Relaxed structures: Pm-3m ZrIr3(111) on Fm-3m Mg2Sn(111)

3 cells of ZrIr3(111) on 4 of Mg2Sn(111), with [11-2] along [10-1]; the film is strained by −1.3% and −1.3% in the plane and +0.8% along its normal. The learned potential PET-MAD placed the film on the substrate, for up to three pairs of terminations. DFT then relaxed up to 6 Å on each side of the interface, with the rest of the substrate held and the rest of the film rigid, and the same atoms of each slab alone.

The interface (54 Ir, 48 Mg, 24 Sn and 18 Zr atoms), relaxed in r2SCAN+rVV10:
144
Lattice="9.5282 0 0 -4.7641 8.2516 0 0 0 48" pbc="T T F"
Mg 0.002 -0.001 6.956
Mg 4.766 -0.001 6.956
Mg -2.38 4.125 6.956
Mg 2.384 4.125 6.956
Sn 2.382 1.374 7.606
Sn 7.146 1.374 7.606
Sn 0 5.5 7.606
Sn 4.764 5.5 7.606
Mg 0.003 2.749 8.695
Mg 4.767 2.749 8.695
Mg -2.379 6.875 8.695
Mg 2.385 6.875 8.695
Mg 2.385 1.374 10.579
Mg 7.149 1.374 10.579
Mg 0.003 5.5 10.579
Mg 4.767 5.5 10.579
Sn 0 2.75 11.585
Sn 4.764 2.75 11.585
Sn -2.382 6.876 11.585
Sn 2.382 6.876 11.585
Mg 0 0 12.557
Mg 4.764 0 12.557
Mg -2.382 4.126 12.557
Mg 2.382 4.126 12.557
Mg 0 2.75 14.502
Mg 4.764 2.75 14.502
Mg -2.382 6.876 14.502
Mg 2.382 6.876 14.502
Sn 0 0 15.475
Sn 4.764 0 15.475
Sn -2.382 4.126 15.475
Sn 2.382 4.126 15.475
Mg 2.382 1.375 16.447
Mg 7.146 1.375 16.447
Mg 0 5.501 16.447
Mg 4.764 5.501 16.447
Mg 0 0 18.392
Mg 4.764 0 18.392
Mg -2.382 4.126 18.392
Mg 2.382 4.126 18.392
Sn 2.382 1.375 19.364
Sn 7.146 1.375 19.364
Sn 0 5.501 19.364
Sn 4.764 5.501 19.364
Mg 0 2.75 20.337
Mg 4.764 2.75 20.337
Mg -2.382 6.876 20.337
Mg 2.382 6.876 20.337
Mg 2.382 1.375 22.282
Mg 7.146 1.375 22.282
Mg 0 5.501 22.282
Mg 4.764 5.501 22.282
Sn 0 2.75 23.254
Sn 4.764 2.75 23.254
Sn -2.382 6.876 23.254
Sn 2.382 6.876 23.254
Mg -2.381 4.135 24.22
Mg 2.39 4.12 24.216
Mg 4.76 8.247 24.218
Mg 0 8.249 24.32
Mg 0.007 2.749 26.141
Mg 4.774 2.783 26.149
Mg 2.413 6.843 26.143
Mg -2.417 6.868 26.148
Sn 7.118 4.095 27.178
Sn 2.366 4.158 27.18
Sn -4.728 8.243 27.18
Sn 0.005 8.247 27.404
Mg 7.228 1.292 27.473
Mg 2.417 1.488 27.48
Mg -0.12 5.47 27.474
Mg 4.762 5.502 27.647
Ir 6.358 0.028 29.703
Ir -0.782 1.384 29.693
Ir 3.949 1.359 29.705
Ir 1.575 2.741 29.718
Ir -0.782 4.11 29.708
Ir 3.918 4.071 29.673
Ir -3.099 5.478 29.679
Ir -0.77 6.861 29.701
Ir 3.95 6.947 29.688
Zr 6.306 2.773 29.843
Zr 1.637 5.522 29.841
Zr -3.175 8.191 29.843
Zr 4.767 5.499 31.908
Zr 4.769 0 31.97
Ir 2.381 1.377 31.988
Ir 7.152 1.375 31.991
Zr 0.002 2.747 31.981
Ir 4.762 2.754 32.016
Ir -2.381 4.125 32.016
Ir 2.385 4.127 32.02
Ir 0.005 5.493 31.988
Ir -2.379 6.867 32.014
Ir 2.394 6.878 32.012
Ir -4.758 8.246 32.022
Ir 3.186 0 34.277
Zr 7.941 0.001 34.314
Ir 0.797 1.378 34.275
Ir 5.565 1.377 34.276
Zr 3.182 2.746 34.313
Ir -1.581 2.751 34.277
Ir 0.799 4.127 34.275
Ir 5.56 4.134 34.275
Zr -1.581 5.503 34.312
Ir 3.188 5.5 34.273
Ir -3.967 6.873 34.273
Ir 0.797 6.88 34.276
Zr 1.595 0.004 36.578
Ir 6.359 0.004 36.578
Ir -0.787 1.379 36.578
Ir 3.977 1.379 36.578
Ir 1.595 2.754 36.578
Zr 6.359 2.754 36.578
Ir -0.787 4.129 36.578
Ir 3.977 4.129 36.578
Ir -3.169 5.505 36.578
Zr 1.595 5.505 36.578
Ir -0.787 6.88 36.578
Ir 3.977 6.88 36.578
Ir 0.006 0.004 38.867
Zr 4.768 0.005 38.88
Ir 2.391 1.381 38.867
Ir 7.156 1.373 38.867
Zr 0.004 2.755 38.88
Ir 4.77 2.754 38.867
Ir -2.373 4.131 38.867
Ir 2.392 4.123 38.867
Ir 0.006 5.505 38.867
Zr 4.768 5.506 38.88
Ir -2.372 6.874 38.867
Ir 2.391 6.882 38.867
Ir 0.801 1.378 41.096
Ir 5.569 1.373 41.094
Ir -1.575 2.748 41.097
Zr 3.188 2.748 41.107
Ir 0.805 4.124 41.094
Ir 5.565 4.129 41.096
Zr -1.576 5.499 41.107
Ir 3.19 5.498 41.097
Ir -3.959 6.875 41.094
Ir 0.801 6.88 41.096
Ir -1.575 8.249 41.097
Zr 3.188 8.249 41.107

The strained slab of Pm-3m ZrIr3(111) alone (54 Ir and 18 Zr atoms), relaxed in r2SCAN+rVV10:
72
Lattice="9.5282 0 0 -4.7641 8.2516 0 0 0 25.6" pbc="T T F"
Ir -0.784 1.387 7.146
Ir 3.97 1.354 7.14
Ir 1.572 2.737 7.139
Zr 6.344 2.732 7.053
Ir -0.794 4.104 7.14
Ir 3.98 4.138 7.146
Zr 1.58 5.482 7.053
Ir 6.337 5.488 7.138
Ir -0.784 6.889 7.146
Ir 3.97 6.855 7.14
Zr -3.184 8.233 7.053
Ir 1.572 8.239 7.138
Ir 2.374 1.358 9.345
Ir 7.134 1.386 9.345
Ir 4.783 2.744 9.345
Ir 2.37 4.136 9.345
Ir 7.138 4.108 9.346
Ir 0.019 5.494 9.345
Ir -2.394 6.887 9.345
Ir 2.374 6.859 9.346
Ir -4.745 8.245 9.345
Zr 0 2.747 9.375
Zr 4.764 5.497 9.374
Zr 0 8.248 9.374
Ir 3.176 0.002 11.643
Ir 0.799 1.374 11.643
Ir 5.563 1.38 11.647
Ir -1.589 2.752 11.643
Ir 0.799 4.13 11.647
Ir 5.563 4.125 11.643
Ir 3.176 5.503 11.643
Ir -3.966 6.881 11.647
Ir 0.799 6.875 11.643
Zr 7.943 0.001 11.653
Zr 3.179 2.752 11.653
Zr -1.585 5.502 11.653
Zr 1.59 0.001 13.939
Ir 6.354 0.001 13.939
Ir -0.792 1.377 13.939
Ir 3.972 1.377 13.939
Ir 1.59 2.752 13.939
Zr 6.354 2.752 13.939
Ir -0.792 4.127 13.939
Ir 3.972 4.127 13.939
Ir -3.174 5.502 13.939
Zr 1.59 5.502 13.939
Ir -0.792 6.878 13.939
Ir 3.972 6.878 13.939
Ir 0.001 0.002 16.228
Zr 4.764 0.003 16.241
Ir 2.387 1.379 16.228
Ir 7.152 1.371 16.227
Zr 0 2.753 16.241
Ir 4.766 2.752 16.228
Ir -2.378 4.129 16.228
Ir 2.387 4.121 16.227
Ir 0.001 5.503 16.228
Zr 4.764 5.504 16.241
Ir -2.377 6.872 16.227
Ir 2.387 6.88 16.228
Ir 0.796 1.376 18.457
Ir 5.564 1.371 18.455
Ir -1.579 2.745 18.458
Zr 3.183 2.746 18.468
Ir 0.8 4.122 18.455
Ir 5.56 4.127 18.457
Zr -1.581 5.497 18.468
Ir 3.185 5.496 18.458
Ir -3.964 6.872 18.455
Ir 0.796 6.877 18.457
Ir -1.579 8.247 18.458
Zr 3.183 8.247 18.468
